Relaxed structures: Fm-3m LiBr(110) on I-42d CuAlS2(101)

3 cells of LiBr(110) on 2 of CuAlS2(101), with [001] along [010]; the film is strained by +1.4% and −3.0% in the plane and +0.9% along its normal. The learned potential PET-MAD placed the film on the substrate, for up to three pairs of terminations. DFT then relaxed up to 6 Å on each side of the interface, with the rest of the substrate held and the rest of the film rigid, and the same atoms of each slab alone.

The interface (16 Al, 30 Br, 16 Cu, 30 Li and 32 S atoms), relaxed in r2SCAN+rVV10:
124
Lattice="5.2772 0 0 0 11.7037 0 0 0 51.2" pbc="T T F"
S 3.625 3.98 6.786
S 0.986 9.832 6.786
Cu 5.18 2.683 7.395
Cu 2.542 8.535 7.395
Cu 4.951 5.254 8.024
Cu 2.312 11.106 8.024
S 1.429 1.525 8.325
S 4.068 7.377 8.325
Al 2.724 3.387 8.728
Al 0.085 9.239 8.728
S 1.389 5.112 9.442
S 4.028 10.964 9.442
Al 5.268 1.062 10.023
Al 2.629 6.914 10.023
S 3.947 2.801 10.581
S 1.308 8.653 10.581
Cu 5.276 4.571 11.185
Cu 2.637 10.423 11.185
S 1.284 0.474 11.78
S 3.923 6.326 11.78
Cu 2.639 2.234 12.368
Cu 0 8.086 12.368
S 1.319 4.01 12.988
S 3.958 9.862 12.988
Al 2.639 5.755 13.546
Al 0 11.607 13.546
S 3.993 1.663 14.135
S 1.354 7.515 14.135
Al 0 3.424 14.724
Al 2.639 9.276 14.724
S 3.958 5.169 15.281
S 1.319 11.02 15.281
Cu 2.639 1.093 15.901
Cu 0 6.945 15.901
S 1.284 2.853 16.49
S 3.923 8.705 16.49
Cu 2.639 4.614 17.079
Cu 0 10.466 17.079
S 3.958 0.538 17.699
S 1.319 6.39 17.699
Al 0 2.283 18.256
Al 2.639 8.134 18.256
S 3.993 4.043 18.845
S 1.354 9.895 18.845
Al 2.628 11.665 19.423
Al 0.011 5.8 19.451
S 1.312 1.698 20.016
S 3.951 7.538 19.995
Cu 2.648 3.47 20.623
Cu 5.24 9.335 20.576
S 1.289 5.219 21.234
S 3.938 11.124 21.175
Cu 2.653 6.986 21.82
Cu 0.049 1.12 21.863
S 1.34 8.809 22.317
S 3.991 2.915 22.417
Al 2.669 10.549 22.937
Al 5.264 4.71 23.021
S 3.952 6.407 23.612
S 1.357 0.555 23.683
Al 5.151 8.245 23.939
Al 2.598 2.393 24.068
S 3.957 9.989 24.659
S 1.253 4.02 24.784
Li 0.777 10.711 25.672
Br 1.271 8.051 25.829
Br 3.612 1.774 26.238
Li 0.821 2.355 26.606
Li 1.212 5.682 26.733
Br 3.807 5.559 27.145
Br 0.971 11.423 28.211
Li 3.637 11.384 28.845
Br 1.076 3.5 28.875
Li 3.706 3.807 28.874
Li 3.766 7.218 28.983
Br 1.114 7.393 29.153
Br 3.693 1.542 30.689
Br 3.711 9.492 30.702
Li 1.054 1.674 30.755
Li 1.08 5.494 30.803
Li 1.071 9.263 30.83
Br 3.719 5.429 30.967
Br 1.069 3.52 32.767
Li 3.708 3.52 32.767
Br 1.069 7.421 32.767
Li 3.708 7.421 32.767
Br 1.069 11.323 32.767
Li 3.708 11.323 32.767
Li 1.069 1.57 34.707
Br 3.708 1.57 34.707
Li 1.069 5.471 34.707
Br 3.708 5.471 34.707
Li 1.069 9.372 34.707
Br 3.708 9.372 34.707
Br 1.069 3.52 36.647
Li 3.708 3.52 36.647
Br 1.069 7.421 36.647
Li 3.708 7.421 36.647
Br 1.069 11.323 36.647
Li 3.708 11.323 36.647
Li 1.069 1.57 38.588
Br 3.708 1.57 38.588
Li 1.069 5.471 38.588
Br 3.708 5.471 38.588
Li 1.069 9.372 38.588
Br 3.708 9.372 38.588
Li 3.71 3.526 40.415
Li 3.71 7.428 40.415
Li 3.71 11.329 40.415
Br 1.072 3.517 40.505
Br 1.072 7.418 40.505
Br 1.072 11.32 40.505
Br 3.708 1.571 42.404
Br 3.708 5.473 42.404
Br 3.708 9.374 42.404
Li 1.069 1.576 42.662
Li 1.069 5.478 42.662
Li 1.069 9.379 42.662
Li 3.701 3.522 44.024
Li 3.701 7.424 44.024
Li 3.701 11.325 44.024
Br 1.062 3.522 44.433
Br 1.062 7.423 44.433
Br 1.062 11.325 44.433

The strained slab of Fm-3m LiBr(110) alone (30 Br and 30 Li atoms), relaxed in r2SCAN+rVV10:
60
Lattice="5.2772 0 0 0 11.7037 0 0 0 30.72" pbc="T T F"
Br 3.722 1.612 6.608
Br 3.717 5.512 6.606
Br 3.718 9.414 6.612
Li 1.074 1.61 7.02
Li 1.073 5.516 7.019
Li 1.071 9.417 7.019
Li 3.716 3.565 8.37
Li 3.721 7.466 8.376
Li 3.716 11.367 8.384
Br 1.08 3.564 8.634
Br 1.083 7.465 8.634
Br 1.079 11.366 8.634
Br 3.719 1.61 10.53
Br 3.719 5.512 10.532
Br 3.716 9.414 10.53
Li 1.082 1.617 10.619
Li 1.08 5.519 10.618
Li 1.078 9.421 10.62
Br 1.081 3.564 12.448
Li 3.72 3.564 12.448
Br 1.081 7.466 12.448
Li 3.72 7.466 12.448
Br 1.081 11.367 12.448
Li 3.72 11.367 12.448
Li 1.081 1.614 14.388
Br 3.72 1.614 14.388
Li 1.081 5.515 14.388
Br 3.72 5.515 14.388
Li 1.081 9.416 14.388
Br 3.72 9.416 14.388
Br 1.081 3.564 16.328
Li 3.72 3.564 16.328
Br 1.081 7.466 16.328
Li 3.72 7.466 16.328
Br 1.081 11.367 16.328
Li 3.72 11.367 16.328
Li 1.081 1.614 18.268
Br 3.72 1.614 18.268
Li 1.081 5.515 18.268
Br 3.72 5.515 18.268
Li 1.081 9.416 18.268
Br 3.72 9.416 18.268
Li 3.722 3.57 20.096
Li 3.722 7.472 20.096
Li 3.722 11.373 20.096
Br 1.084 3.561 20.186
Br 1.084 7.463 20.186
Br 1.084 11.364 20.186
Br 3.72 1.616 22.085
Br 3.72 5.517 22.085
Br 3.72 9.418 22.085
Li 1.081 1.62 22.343
Li 1.081 5.522 22.343
Li 1.081 9.423 22.343
Li 3.713 3.566 23.705
Li 3.713 7.468 23.705
Li 3.713 11.369 23.705
Br 1.074 3.566 24.114
Br 1.074 7.468 24.114
Br 1.074 11.369 24.114

The interface (16 Al, 30 Br, 16 Cu, 30 Li and 32 S atoms), relaxed in r2SCAN+rVV10:
124
Lattice="5.2772 0 0 0 11.7037 0 0 0 51.2" pbc="T T F"
S 1.328 1.626 6.837
S 3.966 7.478 6.837
S 1.307 5.178 7.769
S 3.946 11.03 7.769
Al 2.225 3.203 7.995
Al 4.864 9.055 7.995
Al 0.011 0.973 8.474
Al 2.65 6.825 8.474
S 4.05 2.791 9.178
S 1.412 8.643 9.178
Cu 0.157 4.574 9.637
Cu 2.795 10.426 9.637
S 1.29 0.417 10.291
S 3.929 6.269 10.291
Cu 2.597 2.208 10.84
Cu 5.235 8.059 10.84
S 1.332 4.004 11.517
S 3.97 9.855 11.517
Al 2.639 5.755 12.065
Al 0 11.607 12.065
S 3.993 1.663 12.654
S 1.354 7.515 12.654
Al 0 3.424 13.243
Al 2.639 9.276 13.243
S 3.958 5.169 13.8
S 1.319 11.02 13.8
Cu 2.639 1.093 14.42
Cu 0 6.945 14.42
S 1.284 2.853 15.009
S 3.923 8.705 15.009
Cu 2.639 4.614 15.598
Cu 0 10.466 15.598
S 3.958 0.538 16.218
S 1.319 6.39 16.218
Al 0 2.283 16.775
Al 2.639 8.134 16.775
S 3.993 4.043 17.364
S 1.354 9.895 17.364
Al 0 5.803 17.953
Al 2.639 11.655 17.953
S 1.319 1.696 18.511
S 3.958 7.548 18.511
Cu 2.639 3.472 19.13
Cu 0 9.324 19.13
S 1.276 5.222 19.723
S 3.938 11.094 19.711
Cu 0.01 1.153 20.333
Cu 2.608 6.99 20.291
S 3.971 2.922 20.948
S 1.298 8.779 20.906
Al 0.021 4.645 21.522
Al 2.624 10.514 21.456
S 1.44 0.627 22.047
S 3.969 6.419 22.036
Al 5.24 8.199 22.652
Al 2.781 2.334 22.796
S 1.432 4.13 23.245
S 3.945 9.997 23.212
Cu 5.08 0.279 23.462
Cu 2.285 6.265 23.483
S 0.864 7.595 24.538
Cu 2.354 9.184 24.48
Cu 0.307 2.833 24.588
S 3.798 1.624 24.654
Br 1.884 10.45 26.684
Br 1.496 2.696 26.894
Li 4.834 6.536 27.045
Li 4.116 2.588 27.066
Li 4.503 10.451 27.086
Br 2.156 6.362 27.169
Li 1.735 0.701 28.708
Li 1.948 8.409 28.727
Br 4.383 0.643 28.784
Br 4.589 8.507 28.774
Li 1.83 4.545 28.899
Br 4.486 4.508 28.945
Br 1.839 10.409 30.723
Br 1.831 2.558 30.784
Li 4.468 6.466 30.84
Li 4.474 2.624 30.853
Br 1.838 6.521 30.855
Li 4.475 10.39 30.851
Li 1.835 0.644 32.728
Br 4.473 0.644 32.728
Li 1.835 4.546 32.728
Br 4.473 4.546 32.728
Li 1.835 8.447 32.728
Br 4.473 8.447 32.728
Br 1.835 2.595 34.668
Li 4.473 2.595 34.668
Br 1.835 6.496 34.668
Li 4.473 6.496 34.668
Br 1.835 10.398 34.668
Li 4.473 10.398 34.668
Li 1.835 0.644 36.608
Br 4.473 0.644 36.608
Li 1.835 4.546 36.608
Br 4.473 4.546 36.608
Li 1.835 8.447 36.608
Br 4.473 8.447 36.608
Br 1.835 2.595 38.548
Li 4.473 2.595 38.548
Br 1.835 6.496 38.548
Li 4.473 6.496 38.548
Br 1.835 10.398 38.548
Li 4.473 10.398 38.548
Li 1.837 0.651 40.376
Li 1.837 4.552 40.376
Li 1.837 8.453 40.376
Br 4.477 0.641 40.466
Br 4.477 4.543 40.466
Br 4.477 8.444 40.466
Br 1.835 2.597 42.365
Br 1.835 6.498 42.365
Br 1.835 10.399 42.365
Li 4.473 2.602 42.623
Li 4.473 6.503 42.623
Li 4.473 10.404 42.623
Li 1.828 0.647 43.985
Li 1.828 4.548 43.985
Li 1.828 8.449 43.985
Br 4.467 0.646 44.393
Br 4.467 4.548 44.393
Br 4.467 8.449 44.393
